Relaxed structures from a DFT study of the C54 TiSi2(001) / 3.4 F atoms per nm² / C54 TiSi2(001) junction

They can include metastable forms and reference structures, such as a clean host or a free molecule. Learned potentials proposed many of the starting structures, and made any amorphous part.

The stack (F2Si58Ti29), relaxed in r2SCAN under constraints:
89
Lattice="8.2279 0 0 -4.114 7.1682 0 0 0 33" pbc="T T F"
Ti 2.057 1.195 6.5
Si 4.834 1.195 6.5
Si 7.508 1.195 6.5
Ti -2.057 3.584 6.5
Si 0.72 3.584 6.5
Si 3.394 3.584 6.5
Si -3.394 5.973 6.5
Si -0.72 5.973 6.5
Ti 2.057 5.973 6.5
Ti 0 0 8.63
Si 2.777 0 8.63
Si 5.451 0 8.63
Si -1.337 2.389 8.63
Si 1.337 2.389 8.63
Ti 4.114 2.389 8.63
Ti 0 4.779 8.63
Si 2.777 4.779 8.63
Si 5.451 4.779 8.63
Si 3.42 1.175 10.745
Si 0.72 1.172 10.823
Ti 6.188 1.173 10.792
Si -0.721 3.586 10.803
Ti 2.047 3.604 10.778
Si 4.833 3.582 10.756
Ti -2.065 5.976 10.806
Si 0.727 5.974 10.796
Si 3.364 5.987 10.766
Si 2.769 2.29 12.776
Si 5.424 2.409 12.811
Si 1.306 4.848 12.949
Ti 4.108 4.772 12.917
Ti -0.053 7.15 12.911
Si 1.285 0.009 12.989
Ti -0.007 2.406 12.98
Si -1.333 4.783 12.966
Si 2.782 7.11 13.013
F 4.107 4.633 14.799
Si -0.663 1.17 15.135
Ti 2.188 1.371 15.109
Ti 5.976 3.527 15.087
Si 0.646 3.588 15.113
Si -1.576 6.039 15.141
Si 0.783 6.312 15.146
F 4.158 2.295 15.374
Si -1.274 2.411 17.227
Ti 0.045 4.862 17.218
Si 1.557 7.142 17.24
Ti 0.142 0.038 17.282
Si 2.862 0.098 17.299
Ti 4.176 2.435 17.314
Si 1.405 2.508 17.255
Si 5.485 4.775 17.329
Si 2.9 4.981 17.416
Si 0.824 1.252 19.409
Ti 6.257 1.255 19.407
Si -0.636 3.643 19.384
Ti 2.16 3.641 19.434
Ti -1.955 6.028 19.395
Si 0.83 6.039 19.383
Si 3.499 1.257 19.46
Si 4.92 3.64 19.465
Si 3.502 6.043 19.485
Si 1.433 0.06 21.547
Ti 0.104 2.448 21.542
Si -1.219 4.835 21.541
Si 1.427 4.844 21.549
Ti 4.219 0.052 21.561
Si 6.995 0.071 21.564
Si 2.887 2.443 21.566
Si 5.553 2.445 21.56
Ti 4.218 4.836 21.585
Si -0.619 1.254 23.702
Ti 2.157 1.254 23.702
Si 4.934 1.254 23.702
Ti -1.956 3.643 23.702
Si 0.82 3.643 23.702
Si 3.495 3.643 23.702
Si -3.293 6.033 23.702
Si -0.619 6.033 23.702
Ti 2.157 6.033 23.702
Ti 0.101 0.059 25.832
Si 2.877 0.059 25.832
Si 5.551 0.059 25.832
Si -1.237 2.448 25.832
Si 1.438 2.448 25.832
Ti 4.214 2.448 25.832
Si -2.676 4.838 25.832
Ti 0.101 4.838 25.832
Si 2.877 4.838 25.832

The stack (F2Si58Ti29), relaxed in r2SCAN under constraints:
89
Lattice="8.2279 0 0 -4.114 7.1682 0 0 0 33" pbc="T T F"
Ti 2.057 1.195 6.5
Si 4.834 1.195 6.5
Si 7.508 1.195 6.5
Ti -2.057 3.584 6.5
Si 0.72 3.584 6.5
Si 3.394 3.584 6.5
Si -3.394 5.973 6.5
Si -0.72 5.973 6.5
Ti 2.057 5.973 6.5
Ti 0 0 8.63
Si 2.777 0 8.63
Si 5.451 0 8.63
Si -1.337 2.389 8.63
Si 1.337 2.389 8.63
Ti 4.114 2.389 8.63
Ti 0 4.779 8.63
Si 2.777 4.779 8.63
Si 5.451 4.779 8.63
Si 4.791 3.62 10.728
Si 0.757 1.16 10.812
Si 3.398 1.19 10.76
Ti 6.181 1.176 10.783
Si -0.725 3.583 10.784
Ti 2.053 3.575 10.781
Ti -2.051 5.982 10.807
Si 0.736 5.964 10.791
Si 3.4 5.963 10.783
Si 5.435 2.529 12.747
Si 2.784 2.285 12.838
Ti -0.028 2.402 12.929
Si -1.323 4.762 12.912
Ti 4.124 4.779 12.912
Si 2.955 7.158 12.882
Ti 4.188 0.023 12.964
Si 1.415 4.733 12.98
Si 1.449 0.061 13.078
F 5.005 0.619 14.675
Si -0.471 1.238 15.084
Si 0.758 3.612 15.061
Ti 6.083 3.574 15.066
Si -0.931 5.848 15.052
Si 4.673 5.887 15.108
Ti 1.965 6.086 15.071
F 4.176 2.771 15.323
Si 2.808 0.132 17.143
Si 1.368 2.328 17.141
Ti 8.19 0.035 17.244
Si -1.308 2.409 17.193
Ti 4.167 2.458 17.187
Ti 0.044 4.833 17.181
Si -2.75 4.869 17.222
Si 2.773 4.856 17.228
Si 5.454 0.015 17.359
Si 0.761 1.241 19.344
Si -0.688 3.637 19.327
Ti 2.076 3.611 19.334
Ti -2.019 6.034 19.327
Si 3.407 1.236 19.375
Ti 6.212 1.257 19.382
Si 4.88 3.64 19.367
Si 0.726 6.01 19.384
Si 3.405 5.998 19.355
Si 1.354 0.044 21.479
Ti 4.139 0.046 21.501
Si 6.926 0.034 21.489
Ti 0.019 2.437 21.478
Si 2.804 2.435 21.483
Si 5.464 2.448 21.491
Si -1.303 4.824 21.474
Si 1.359 4.82 21.487
Ti 4.137 4.825 21.493
Si -0.693 1.239 23.631
Ti 2.084 1.239 23.631
Si 4.861 1.239 23.631
Ti -2.03 3.628 23.631
Si 0.747 3.628 23.631
Si 3.421 3.628 23.631
Si -3.367 6.018 23.631
Si -0.693 6.018 23.631
Ti 2.084 6.018 23.631
Ti 0.027 0.044 25.761
Si 2.804 0.044 25.761
Si 5.478 0.044 25.761
Si -1.31 2.433 25.761
Si 1.364 2.433 25.761
Ti 4.141 2.433 25.761
Si -2.75 4.823 25.761
Ti 0.027 4.823 25.761
Si 2.804 4.823 25.761

The stack (F2Si60Ti30), relaxed in r2SCAN under constraints:
92
Lattice="8.2279 0 0 -4.114 7.1682 0 0 0 33" pbc="T T F"
Ti 2.057 1.195 6.5
Si 4.834 1.195 6.5
Si 7.508 1.195 6.5
Ti -2.057 3.584 6.5
Si 0.72 3.584 6.5
Si 3.394 3.584 6.5
Si -3.394 5.973 6.5
Si -0.72 5.973 6.5
Ti 2.057 5.973 6.5
Ti 0 0 8.63
Si 2.777 0 8.63
Si 5.451 0 8.63
Si -1.337 2.389 8.63
Si 1.337 2.389 8.63
Ti 4.114 2.389 8.63
Ti 0 4.779 8.63
Si 2.777 4.779 8.63
Si 5.451 4.779 8.63
Si 0.739 1.193 10.775
Si 3.375 1.192 10.781
Ti 6.168 1.203 10.779
Si -0.735 3.582 10.778
Ti 2.063 3.575 10.776
Si 4.859 3.575 10.773
Ti -2.054 5.972 10.79
Si 0.722 5.989 10.757
Si 3.394 5.969 10.754
Si 1.338 4.819 12.845
Si 1.341 0.007 12.943
Ti 4.125 0.005 12.921
Ti -0.006 2.377 12.907
Si 2.805 2.395 12.944
Ti 4.13 4.791 12.884
Si 2.774 7.136 12.853
Si 5.447 2.391 12.961
Si -1.338 4.772 12.956
Si 0.817 3.624 14.913
Si 7.589 1.006 14.996
Si 3.407 3.683 14.991
Ti 2.045 5.937 15.04
Si -3.397 6.008 15.032
Si -0.848 6.08 15.042
Si 4.961 1.076 15.056
Ti 2.051 1.272 15.157
Ti -2.021 3.565 15.194
Si 4.165 2.412 16.789
Si -0.169 4.726 16.83
Si 0.09 2.333 16.855
F 2.333 5.844 16.997
Ti 6.343 0.927 17.413
Ti 2.107 3.821 17.357
Ti -2.25 6.062 17.422
Si 2.183 1.31 17.814
Si 6.078 3.549 17.849
F 4.073 6.867 17.764
Si 0.026 7.057 17.97
Ti 4.101 2.353 19.526
Ti -0.044 4.799 19.583
Ti 0.066 0.035 19.722
Si -1.197 2.351 19.678
Si 1.281 2.487 19.715
Si 2.765 4.74 19.75
Si 5.326 4.79 19.746
Si 5.585 0.005 19.792
Si -1.434 7.084 19.853
Si 4.813 1.218 21.8
Si 3.379 3.576 21.803
Ti 6.168 3.581 21.823
Ti 2.033 1.222 21.86
Si 7.483 1.198 21.874
Si 0.714 3.628 21.853
Si -0.692 5.933 21.863
Si -3.392 5.984 21.895
Ti 2.067 5.97 21.882
Si 1.328 0.007 24.002
Ti 4.105 0.007 24.002
Si 6.882 0.007 24.002
Ti -0.009 2.396 24.002
Si 2.768 2.396 24.002
Si 5.442 2.396 24.002
Si -1.346 4.786 24.002
Si 1.328 4.786 24.002
Ti 4.105 4.786 24.002
Si 0.711 1.201 26.133
Si 3.385 1.201 26.133
Ti 6.162 1.201 26.133
Si -0.729 3.591 26.133
Ti 2.048 3.591 26.133
Si 4.825 3.591 26.133
Ti -2.066 5.98 26.133
Si 0.711 5.98 26.133
Si 3.385 5.98 26.133

The stack (F2Si58Ti29), relaxed in r2SCAN under constraints:
89
Lattice="8.2279 0 0 -4.114 7.1682 0 0 0 33" pbc="T T F"
Ti 2.057 1.195 6.5
Si 4.834 1.195 6.5
Si 7.508 1.195 6.5
Ti -2.057 3.584 6.5
Si 0.72 3.584 6.5
Si 3.394 3.584 6.5
Si -3.394 5.973 6.5
Si -0.72 5.973 6.5
Ti 2.057 5.973 6.5
Ti 0 0 8.63
Si 2.777 0 8.63
Si 5.451 0 8.63
Si -1.337 2.389 8.63
Si 1.337 2.389 8.63
Ti 4.114 2.389 8.63
Ti 0 4.779 8.63
Si 2.777 4.779 8.63
Si 5.451 4.779 8.63
Si 0.714 1.197 10.737
Si 3.396 1.19 10.785
Ti 6.178 1.182 10.784
Si -0.735 3.584 10.761
Ti 2.059 3.587 10.791
Si 4.833 3.591 10.794
Ti -2.052 5.965 10.752
Si 0.742 5.966 10.797
Si 3.403 5.956 10.784
Si 1.349 0.083 12.772
Ti 0.003 2.399 12.858
Si 2.776 2.361 12.919
Si 5.428 2.396 12.908
Si -1.266 4.769 12.877
Si 1.313 4.762 12.938
Si 2.822 7.141 12.914
Ti -0.013 7.166 12.95
Ti 4.156 4.79 13.009
Si 7.2 1.381 14.87
F 4.903 5.381 14.9
Ti 1.952 1.145 15.041
Ti 6.012 3.669 15.034
Si 4.845 1.195 15.125
Si 0.553 3.477 15.118
Si 3.181 3.458 15.111
Si -0.699 5.962 15.052
Ti 1.991 5.957 15.066
F -0.07 0.353 15.82
Ti 3.937 2.301 17.239
Si 1.28 2.414 17.229
Ti -0.043 4.798 17.203
Si 2.683 4.753 17.229
Si -1.349 7.098 17.203
Si 1.139 7.147 17.218
Si 6.121 3.436 17.603
Si 0.571 1.058 19.229
Ti 6.067 1.204 19.344
Ti 1.977 3.55 19.339
Ti -2.143 5.877 19.324
Si 3.353 6.042 19.253
Si 3.238 1.131 19.367
Si -0.656 3.544 19.402
Si 4.606 3.548 19.402
Si 0.705 5.941 19.361
Si -2.875 7.135 21.439
Ti -0.079 2.323 21.479
Si 2.68 2.334 21.475
Si 5.364 2.363 21.465
Si -1.433 4.723 21.463
Si 1.249 4.742 21.477
Ti 4.011 4.759 21.478
Ti -0.089 7.122 21.467
Si 2.694 7.118 21.453
Ti 1.965 1.15 23.616
Si 4.742 1.15 23.616
Si 7.416 1.15 23.616
Si 0.628 3.539 23.616
Si 3.302 3.539 23.616
Ti 6.079 3.539 23.616
Si -0.812 5.929 23.616
Ti 1.965 5.929 23.616
Si 4.742 5.929 23.616
Si 1.245 2.345 25.747
Ti 4.022 2.345 25.747
Si 6.799 2.345 25.747
Ti -0.092 4.734 25.747
Si 2.685 4.734 25.747
Si 5.359 4.734 25.747
Si -1.429 7.123 25.747
Si 1.245 7.123 25.747
Ti 4.022 7.123 25.747

The stack (F2Si60Ti30), relaxed in r2SCAN under constraints:
92
Lattice="8.2279 0 0 -4.114 7.1682 0 0 0 33" pbc="T T F"
Ti 2.057 1.195 6.5
Si 4.834 1.195 6.5
Si 7.508 1.195 6.5
Ti -2.057 3.584 6.5
Si 0.72 3.584 6.5
Si 3.394 3.584 6.5
Si -3.394 5.973 6.5
Si -0.72 5.973 6.5
Ti 2.057 5.973 6.5
Ti 0 0 8.63
Si 2.777 0 8.63
Si 5.451 0 8.63
Si -1.337 2.389 8.63
Si 1.337 2.389 8.63
Ti 4.114 2.389 8.63
Ti 0 4.779 8.63
Si 2.777 4.779 8.63
Si 5.451 4.779 8.63
Si 0.726 1.212 10.778
Si 3.363 1.22 10.752
Ti 6.156 1.181 10.778
Si -0.722 3.553 10.782
Ti 2.058 3.583 10.805
Si 4.838 3.614 10.782
Si 0.753 5.947 10.752
Ti -2.039 5.986 10.778
Si 3.39 5.955 10.778
Ti 0.001 7.167 12.808
Si 1.207 0.02 12.885
Si 5.456 2.488 12.866
Si -1.34 4.678 12.866
Si 2.909 7.146 12.885
Ti -0.009 2.361 12.966
Si 2.84 2.403 12.972
Si 1.276 4.763 12.972
Ti 4.126 4.805 12.966
F 5.086 0.41 14.597
F -0.97 6.755 14.596
Si 0.772 3.528 15.098
Ti -2.055 3.582 15.126
Si 3.346 3.637 15.097
Si -0.619 1.145 15.225
Ti 2.028 1.219 15.172
Ti 2.091 5.946 15.173
Si 4.737 6.02 15.225
Si 4.641 1.761 15.617
Si -0.523 5.404 15.616
Si 0.676 1.273 17.386
Ti 2.06 3.581 17.404
Si 3.444 5.889 17.386
Si 3.35 1.062 17.48
Ti 6.209 1.232 17.509
Si -0.668 3.484 17.458
Si 4.788 3.679 17.459
Ti -2.09 5.93 17.509
Si 0.77 6.1 17.48
Ti -4.109 7.164 19.543
Si 5.463 0.01 19.63
Si -1.324 2.418 19.628
Si 1.336 2.37 19.572
Ti 4.11 2.377 19.577
Si 5.447 4.742 19.628
Ti 0.013 4.783 19.577
Si 2.787 4.79 19.572
Si -1.34 7.15 19.63
Ti 2.063 1.195 21.744
Si 4.848 1.203 21.737
Si 7.504 1.181 21.72
Si 0.744 3.583 21.72
Si 3.381 3.577 21.72
Si -3.379 5.979 21.72
Si -0.724 5.956 21.738
Ti 2.062 5.965 21.744
Ti -2.052 3.58 21.761
Ti 0.007 2.384 23.878
Si 2.784 2.384 23.878
Si 5.458 2.384 23.878
Si -1.33 4.773 23.878
Si 1.345 4.773 23.878
Ti 4.121 4.773 23.878
Si -2.769 7.163 23.878
Ti 0.007 7.163 23.878
Si 2.784 7.163 23.878
Si 0.727 1.189 26.008
Si 3.401 1.189 26.008
Ti 6.178 1.189 26.008
Si -0.712 3.579 26.008
Ti 2.064 3.579 26.008
Si 4.841 3.579 26.008
Ti -2.05 5.968 26.008
Si 0.727 5.968 26.008
Si 3.401 5.968 26.008

The stack (F2Si58Ti29), relaxed in r2SCAN under constraints:
89
Lattice="8.2279 0 0 -4.114 7.1682 0 0 0 33" pbc="T T F"
Ti 2.057 1.195 6.5
Si 4.834 1.195 6.5
Si 7.508 1.195 6.5
Ti -2.057 3.584 6.5
Si 0.72 3.584 6.5
Si 3.394 3.584 6.5
Si -3.394 5.973 6.5
Si -0.72 5.973 6.5
Ti 2.057 5.973 6.5
Ti 0 0 8.63
Si 2.777 0 8.63
Si 5.451 0 8.63
Si -1.337 2.389 8.63
Si 1.337 2.389 8.63
Ti 4.114 2.389 8.63
Ti 0 4.779 8.63
Si 2.777 4.779 8.63
Si 5.451 4.779 8.63
Si 0.738 1.174 10.778
Si 3.389 1.204 10.775
Ti 6.186 1.183 10.804
Si -0.729 3.598 10.775
Ti 2.047 3.597 10.774
Si 4.843 3.58 10.779
Ti -2.058 5.978 10.763
Si 0.722 5.978 10.785
Si 3.388 5.967 10.768
Ti -0.039 2.395 12.855
Si 2.751 2.407 12.887
Si 5.415 2.372 12.915
Si -1.398 4.786 12.929
Si 1.332 4.806 12.907
Ti 4.12 4.783 12.892
Si -2.784 7.16 12.899
Ti -0.026 7.166 12.906
Si 2.855 7.1 12.986
Si 0.462 3.716 14.909
Ti 1.983 1.333 15.008
Si 7.204 1.279 14.979
Si 3.44 3.602 14.979
Si -1.051 6.027 14.989
Si 4.726 1.158 15.065
Ti 6.096 3.524 15.117
Ti 2.004 5.913 15.127
F 0.29 0.768 15.947
F 3.822 5.812 16.604
Si 1.817 3.503 16.742
Si 2.745 0.05 17.189
Ti 3.958 2.334 17.189
Ti -0.326 4.849 17.164
Si 5.089 4.794 17.154
Si 1.085 7.148 17.197
Si 6.615 2.459 17.317
Si 3.064 1.247 19.32
Si -0.907 3.612 19.336
Ti 1.82 3.601 19.295
Si 4.548 3.692 19.268
Ti -2.263 6.011 19.35
Si 0.589 5.971 19.305
Si 0.46 1.132 19.353
Ti 5.932 1.21 19.368
Si 3.19 6.095 19.448
Ti 3.878 0.018 21.438
Si 1.09 0.047 21.477
Si 6.661 0.008 21.509
Ti -0.246 2.412 21.48
Si 2.538 2.412 21.463
Si 5.197 2.413 21.464
Si -1.567 4.806 21.468
Si 1.106 4.802 21.463
Ti 3.894 4.791 21.499
Ti 1.819 1.217 23.626
Si 4.596 1.217 23.626
Si 7.27 1.217 23.626
Si 0.482 3.607 23.626
Si 3.156 3.607 23.626
Ti 5.933 3.607 23.626
Si -0.958 5.996 23.626
Ti 1.819 5.996 23.626
Si 4.596 5.996 23.626
Si 2.539 0.023 25.756
Si 5.213 0.023 25.756
Ti 7.99 0.023 25.756
Si 1.099 2.412 25.756
Ti 3.876 2.412 25.756
Si 6.653 2.412 25.756
Ti -0.238 4.801 25.756
Si 2.539 4.801 25.756
Si 5.213 4.801 25.756

The stack (F2Si58Ti29), relaxed in r2SCAN under constraints:
89
Lattice="8.2279 0 0 -4.114 7.1682 0 0 0 33" pbc="T T F"
Ti 2.057 1.195 6.5
Si 4.834 1.195 6.5
Si 7.508 1.195 6.5
Ti -2.057 3.584 6.5
Si 0.72 3.584 6.5
Si 3.394 3.584 6.5
Si -3.394 5.973 6.5
Si -0.72 5.973 6.5
Ti 2.057 5.973 6.5
Ti 0 0 8.63
Si 2.777 0 8.63
Si 5.451 0 8.63
Si -1.337 2.389 8.63
Si 1.337 2.389 8.63
Ti 4.114 2.389 8.63
Ti 0 4.779 8.63
Si 2.777 4.779 8.63
Si 5.451 4.779 8.63
Si -0.711 3.584 10.731
Si 0.741 1.19 10.772
Si 3.408 1.185 10.827
Ti 6.172 1.2 10.788
Ti 2.063 3.583 10.796
Si 4.847 3.559 10.772
Ti -2.066 5.973 10.769
Si 0.701 6.001 10.785
Si 3.365 5.995 10.771
Si -1.378 4.629 12.791
Si 6.893 0.015 12.914
Ti 0.033 2.386 12.87
Si 2.799 2.408 12.944
Si 5.541 2.497 12.939
Si 1.273 4.782 12.872
Ti 4.103 4.794 12.857
Ti -0.03 7.107 13.046
Si -2.762 7.153 12.958
Si -0.701 1.261 15.008
Si 4.93 1.459 15.037
Si 0.904 3.518 14.962
Si 3.43 3.666 15.023
Si 4.651 5.98 14.981
Ti 1.917 6.062 15.018
Ti 2.107 1.181 15.143
F -0.33 6.013 15.159
F 2.429 0.181 16.924
Si -1.436 2.607 16.991
Si 5.457 4.737 17.03
Ti -0.024 4.994 16.973
Ti 0.124 0.139 17.104
Si 2.794 4.926 17.089
Si 5.607 0.205 17.156
Ti 4.069 2.521 17.203
Si 1.185 2.635 17.154
Ti -2.008 6.194 19.117
Ti 6.192 1.395 19.239
Si -0.697 3.755 19.188
Ti 2.094 3.766 19.223
Si 0.728 6.167 19.186
Si 3.426 6.153 19.216
Si 0.747 1.37 19.257
Si 4.869 3.781 19.26
Si 3.434 1.43 19.382
Si 6.952 0.186 21.348
Si -1.287 4.979 21.317
Si 1.359 4.978 21.342
Si 1.386 0.175 21.351
Ti 4.17 0.178 21.384
Ti 0.039 2.585 21.352
Si 2.802 2.595 21.39
Si 5.484 2.595 21.37
Ti 4.148 4.985 21.366
Si -0.675 1.39 23.505
Ti 2.102 1.39 23.505
Si 4.879 1.39 23.505
Ti -2.012 3.78 23.505
Si 0.765 3.78 23.505
Si 3.439 3.78 23.505
Si -3.349 6.169 23.505
Si -0.675 6.169 23.505
Ti 2.102 6.169 23.505
Ti 0.045 0.195 25.635
Si 2.822 0.195 25.635
Si 5.496 0.195 25.635
Si -1.292 2.585 25.635
Si 1.382 2.585 25.635
Ti 4.159 2.585 25.635
Si -2.732 4.974 25.635
Ti 0.045 4.974 25.635
Si 2.822 4.974 25.635

The stack (F2Si58Ti29), relaxed in r2SCAN under constraints:
89
Lattice="8.2279 0 0 -4.114 7.1682 0 0 0 33" pbc="T T F"
Ti 2.057 1.195 6.5
Si 4.834 1.195 6.5
Si 7.508 1.195 6.5
Ti -2.057 3.584 6.5
Si 0.72 3.584 6.5
Si 3.394 3.584 6.5
Si -3.394 5.973 6.5
Si -0.72 5.973 6.5
Ti 2.057 5.973 6.5
Ti 0 0 8.63
Si 2.777 0 8.63
Si 5.451 0 8.63
Si -1.337 2.389 8.63
Si 1.337 2.389 8.63
Ti 4.114 2.389 8.63
Ti 0 4.779 8.63
Si 2.777 4.779 8.63
Si 5.451 4.779 8.63
Si 0.696 1.216 10.733
Si 3.397 1.194 10.781
Ti 6.173 1.188 10.776
Si -0.724 3.574 10.769
Ti 2.065 3.587 10.777
Si 4.836 3.578 10.799
Ti -2.059 5.968 10.768
Si 0.738 5.961 10.787
Si 3.401 5.976 10.802
Si 1.335 0.141 12.777
Ti 4.109 0.005 12.924
Ti 0.002 2.387 12.881
Si 2.789 2.37 12.89
Si 5.517 2.379 12.95
Si -1.225 4.762 12.872
Si 1.354 4.761 12.922
Si 2.8 7.149 12.896
Ti 4.181 4.789 12.974
F 4.987 5.412 14.824
Ti 2.042 1.172 15.029
Si 4.95 1.202 15.016
Si 3.255 3.462 15.043
Ti 6.05 3.735 15.038
Ti 2.065 5.93 15.046
Si -0.632 5.988 15.03
Si 0.589 3.484 15.058
F -0.02 0.3 15.805
Si 5.424 0.068 17.141
Si 1.44 2.533 17.133
Si -1.252 7.105 17.137
Ti 4.103 2.33 17.161
Si 2.883 4.722 17.168
Ti 0.136 4.857 17.156
Si 3.978 7.141 17.5
Si -1.985 3.559 17.595
Si 3.391 1.156 19.313
Ti 6.272 1.199 19.269
Si 0.804 1.254 19.301
Ti 2.11 3.591 19.287
Ti -2.075 5.955 19.272
Si 0.781 6.012 19.323
Si 4.748 3.531 19.388
Si -0.53 3.645 19.391
Si 3.369 5.914 19.439
Si 2.83 2.369 21.446
Si 5.516 2.37 21.436
Si -1.315 4.786 21.438
Si -2.752 7.166 21.436
Si 6.938 0.013 21.47
Ti 0.042 2.378 21.465
Si 1.372 4.787 21.455
Ti 4.167 4.77 21.488
Ti 0.036 7.163 21.453
Si -0.678 1.188 23.605
Ti 2.099 1.188 23.605
Si 4.876 1.188 23.605
Ti -2.015 3.577 23.605
Si 0.762 3.577 23.605
Si 3.436 3.577 23.605
Si -3.352 5.967 23.605
Si -0.678 5.967 23.605
Ti 2.099 5.967 23.605
Si -1.295 2.383 25.735
Si 1.379 2.383 25.735
Ti 4.156 2.383 25.735
Si -2.735 4.772 25.735
Ti 0.042 4.772 25.735
Si 2.819 4.772 25.735
Ti -4.072 7.161 25.735
Si -1.295 7.161 25.735
Si 1.379 7.161 25.735

The stack (F2Si58Ti29), relaxed in r2SCAN under constraints:
89
Lattice="8.2279 0 0 -4.114 7.1682 0 0 0 33" pbc="T T F"
Ti 2.057 1.195 6.5
Si 4.834 1.195 6.5
Si 7.508 1.195 6.5
Ti -2.057 3.584 6.5
Si 0.72 3.584 6.5
Si 3.394 3.584 6.5
Si -3.394 5.973 6.5
Si -0.72 5.973 6.5
Ti 2.057 5.973 6.5
Ti 0 0 8.63
Si 2.777 0 8.63
Si 5.451 0 8.63
Si -1.337 2.389 8.63
Si 1.337 2.389 8.63
Ti 4.114 2.389 8.63
Ti 0 4.779 8.63
Si 2.777 4.779 8.63
Si 5.451 4.779 8.63
Si 0.732 1.195 10.782
Si 3.376 1.195 10.774
Ti 6.167 1.197 10.77
Si -0.724 3.584 10.787
Ti 2.062 3.582 10.763
Si 4.852 3.584 10.782
Ti -2.064 5.977 10.773
Si 0.721 5.976 10.77
Si 3.385 5.971 10.781
Ti 4.114 0.002 12.917
Si 6.891 0.016 12.911
Ti 0.011 2.39 12.935
Si 2.787 2.398 12.908
Si 5.434 2.376 12.924
Si -1.362 4.781 12.906
Si 1.358 4.804 12.857
Ti 4.117 4.788 12.934
Si -2.781 7.15 12.94
Si 0.745 3.744 14.955
Si -0.757 5.923 14.993
Ti 2.061 1.211 15.061
Si 4.788 1.206 15.083
Si 7.5 1.211 15.084
Si 3.452 3.499 15.072
Ti 6.133 3.571 15.066
Si -3.423 6.037 15.108
Ti 2.064 6.002 15.085
F 2.1 6.05 17.01
Si 0.553 0.719 17.081
Si 3.589 0.656 17.237
Si 2.336 2.644 17.181
Ti 6.131 0.973 17.283
Si 5.042 3.38 17.322
Ti -2.013 5.752 17.277
F -0.241 4.726 17.549
Ti 3.829 2.332 19.334
Si 1.042 2.395 19.334
Si 6.63 2.344 19.412
Si 5.097 4.715 19.351
Si -1.567 7.099 19.399
Ti 3.858 7.091 19.372
Si 5.19 0.04 19.522
Ti -0.259 4.729 19.456
Si 2.533 4.619 19.572
Ti 1.768 1.142 21.516
Si 7.235 1.149 21.528
Si 4.55 5.912 21.548
Si 4.556 1.18 21.561
Si 0.471 3.517 21.596
Si 3.125 3.509 21.585
Ti 5.917 3.543 21.55
Si -1.025 5.93 21.578
Ti 1.784 5.913 21.601
Ti -0.275 2.34 23.716
Si 2.502 2.34 23.716
Si 5.176 2.34 23.716
Si -1.612 4.73 23.716
Si 1.062 4.73 23.716
Ti 3.839 4.73 23.716
Si -3.052 7.119 23.716
Ti -0.275 7.119 23.716
Si 2.502 7.119 23.716
Si 0.445 1.146 25.846
Si 3.119 1.146 25.846
Ti 5.896 1.146 25.846
Si -0.995 3.535 25.846
Ti 1.782 3.535 25.846
Si 4.559 3.535 25.846
Ti -2.332 5.924 25.846
Si 0.445 5.924 25.846
Si 3.119 5.924 25.846

The stack (F2Si58Ti29), relaxed in r2SCAN under constraints:
89
Lattice="8.2279 0 0 -4.114 7.1682 0 0 0 33" pbc="T T F"
Ti 2.057 1.195 6.5
Si 4.834 1.195 6.5
Si 7.508 1.195 6.5
Ti -2.057 3.584 6.5
Si 0.72 3.584 6.5
Si 3.394 3.584 6.5
Si -3.394 5.973 6.5
Si -0.72 5.973 6.5
Ti 2.057 5.973 6.5
Ti 0 0 8.63
Si 2.777 0 8.63
Si 5.451 0 8.63
Si -1.337 2.389 8.63
Si 1.337 2.389 8.63
Ti 4.114 2.389 8.63
Ti 0 4.779 8.63
Si 2.777 4.779 8.63
Si 5.451 4.779 8.63
Si 4.811 3.577 10.749
Si 0.75 1.189 10.778
Si 3.39 1.217 10.829
Ti 6.191 1.181 10.771
Si -0.681 3.583 10.76
Ti 2.07 3.575 10.811
Ti -2.08 5.989 10.807
Si 0.72 5.954 10.798
Si 3.38 5.978 10.781
Si 5.415 2.435 12.788
Si -1.31 4.714 12.801
Ti 4.092 4.75 12.88
Si 2.736 7.092 12.929
Si 2.751 2.317 13.019
Ti 0.003 2.4 12.964
Si 1.391 4.819 12.959
Ti 0.014 7.136 12.965
Si 1.349 0.066 13.063
F -0.108 2.501 14.857
Si 3.886 6.1 15.018
Si 2.809 0.155 15.14
Ti 4.383 2.454 15.143
Si 2.476 4.138 15.138
Ti -0.089 4.688 15.125
Si 1.322 7.138 15.107
F -2.13 3.783 15.375
Si 5.089 1.229 17.242
Ti 2.239 6.037 17.203
Si -0.639 6.074 17.236
Si -3.3 6.245 17.244
Ti 2.177 1.323 17.317
Ti -1.927 3.633 17.316
Si 3.501 3.612 17.293
Si 0.865 3.733 17.34
Si -0.56 1.215 17.452
Ti 4.23 0.097 19.393
Si 2.92 2.475 19.444
Si -1.197 4.884 19.438
Si 1.461 4.909 19.408
Ti 4.263 4.882 19.393
Si 1.461 0.108 19.458
Si 7.015 0.083 19.464
Ti 0.133 2.502 19.492
Si 5.587 2.465 19.464
Si 0.848 1.279 21.577
Si 3.525 1.29 21.559
Ti 6.303 1.29 21.589
Si -0.605 3.7 21.577
Ti 2.18 3.691 21.556
Si 4.964 3.686 21.553
Ti -1.926 6.071 21.581
Si 0.857 6.083 21.556
Si 3.52 6.059 21.56
Ti 0.126 0.1 23.71
Si 2.903 0.1 23.71
Si 5.577 0.1 23.71
Si -1.211 2.489 23.71
Si 1.463 2.489 23.71
Ti 4.24 2.489 23.71
Si -2.651 4.878 23.71
Ti 0.126 4.878 23.71
Si 2.903 4.878 23.71
Si -0.594 1.294 25.841
Ti 2.183 1.294 25.841
Si 4.96 1.294 25.841
Ti -1.931 3.684 25.841
Si 0.846 3.684 25.841
Si 3.52 3.684 25.841
Si -3.268 6.073 25.841
Si -0.594 6.073 25.841
Ti 2.183 6.073 25.841
